Relaxed surfaces of CuGaSeS (I212121)

Miller indices refer to the conventional cell with roughly a = 5.5 Å, b = 5.5 Å, c = 10.9 Å. A slab's termination, or an adsorbate's site, needn't be the most stable one. Unless it was free, the lattice is the bulk crystal's, which may come from another functional.

A (110) slab (6 Cu, 6 Ga, 6 S and 6 Se atoms), relaxed in r2SCAN with the first 8 atoms held:
24
Lattice="6.6456 0 0 -2.1651 6.283 0 0 0 23.8413" pbc="T T F"
Se 0.573 5.463 10.928
Se 5.02 2.379 11
Cu 0.706 3.042 10.964
Ga 2.845 6.256 10.964
Ga 1.619 0.004 12.893
S 1.656 2.323 12.913
Cu 3.758 3.218 12.893
S 3.92 5.496 12.874
Se 0.607 5.57 6.737
Se 4.96 2.396 7.036
Cu 4.711 0.118 7.699
Ga 0.33 3.497 7.673
Cu -0.472 6.197 8.8
S 1.684 2.283 9.039
Ga 3.834 3.142 9.018
S 3.968 5.464 9.105
Se 4.95 2.204 14.797
Ga 0.534 3.087 14.807
Se 0.631 5.492 14.842
Cu 3.066 5.986 14.965
Ga 3.555 3.482 16.23
Cu 1.185 0.198 16.289
S 1.613 2.389 16.691
S 3.848 5.49 17.029

A (102) slab (12 Cu, 12 Ga, 12 S and 12 Se atoms), relaxed in r2SCAN:
48
Lattice="5.4767 0 0 0 15.3404 0 0 0 23.9562" pbc="T T F"
Se 2.667 2.889 6.756
S 2.816 6.645 7.067
Se 2.739 10.536 7.096
S 2.684 14.307 7.106
Cu 3.616 0.925 7.6
Ga 3.743 4.658 7.711
Ga 3.772 8.542 7.768
Cu 3.835 12.55 7.804
Cu 1.462 6.506 8.922
Se 0.076 1.03 9.017
Cu 1.72 2.908 8.965
Ga 1.484 14.377 8.961
S 0.046 4.708 9.123
Ga 1.43 10.658 9.134
Se 0.147 8.553 9.197
S 0.093 12.484 9.154
Se 2.836 6.688 10.944
Cu 4.112 12.356 10.906
Ga 4.193 0.933 10.998
S 2.829 2.848 10.981
Ga 4.208 4.695 11.043
S 2.768 10.505 11.028
Se 2.751 14.355 11.058
Cu 4.183 8.716 11.152
Cu 1.445 2.734 12.804
S 0.03 0.945 12.928
Ga 1.47 6.755 12.913
Se 0.013 12.436 12.898
Se 0.097 4.762 13.012
S 0.091 8.602 12.975
Ga 1.455 10.517 12.958
Cu 1.374 14.435 13.051
Ga 4.169 0.793 14.823
Se 2.886 2.897 14.759
S 2.784 6.743 14.834
S 2.832 14.307 14.803
Se 2.814 10.42 14.94
Cu 4.201 4.944 15.035
Cu 4.459 8.542 14.992
Ga 4.223 12.414 14.995
Ga 1.033 2.909 16.188
Ga 1.004 6.793 16.245
Cu 1.097 14.241 16.152
Cu 0.878 10.526 16.357
S 5.423 12.484 16.85
Se 0 0.914 16.861
S 0.078 4.805 16.889
Se 5.406 8.562 17.2

A (011) slab (6 Cu, 6 Ga, 6 S and 6 Se atoms), relaxed in r2SCAN with the first 8 atoms held:
24
Lattice="5.4365 0 0 2.7183 6.0642 0 0 0 28.091" pbc="T T F"
Cu 2.718 2.918 11.957
Se 6.846 4.887 12.495
Cu 5.437 0.792 13.033
S 4.077 2.486 13.741
Ga 5.437 4.265 14.344
Se 1.309 0.059 14.938
Ga 2.718 1.917 15.532
S 6.796 3.697 16.135
Se 6.452 2.456 7.236
Cu 2.701 1.15 7.897
Cu 2.304 3.936 8.512
S 6.868 6.024 8.921
Ga 5.557 1.804 9.35
Se 4.057 3.613 10.046
Ga 5.407 5.52 10.669
S 1.353 1.239 11.253
Cu 2.686 5.419 16.865
Se 4.109 1.336 17.395
Cu 5.584 3.196 18.028
S 4.17 4.942 18.526
Ga 2.701 0.741 19.278
Ga 2.352 4.54 19.775
Se 1.264 2.489 20.056
S 4.095 0.078 20.903

A (101) slab (6 Cu, 6 Ga, 6 S and 6 Se atoms), relaxed in r2SCAN with the first 10 atoms held:
24
Lattice="5.4767 0 0 -2.7383 6.0552 0 0 0 28.2242" pbc="T T F"
Cu 1.369 3.77 11.438
Se 0 1.83 11.928
Ga -1.369 6.011 12.564
S 2.766 4.225 13.188
Ga 4.107 2.439 13.811
Se 2.738 0.564 14.447
Cu 1.369 4.679 14.937
S -0.028 3.004 15.617
Cu 1.369 1.33 16.296
Se 2.738 5.445 16.786
Se -0.034 4.288 7.028
Ga 0.959 2.592 8.235
S -0.023 0.591 8.255
Ga -1.342 4.972 8.882
Se 2.802 3.031 9.625
Cu 4.128 1.035 10.052
S -0.034 5.446 10.758
Ga -1.346 3.599 17.429
S 2.81 1.778 18.005
Ga 4.183 0.033 18.743
Se 0.111 4.116 19.314
Cu 1.155 1.866 19.452
Cu -1.488 5.407 20.242
S -0.312 0.715 20.654
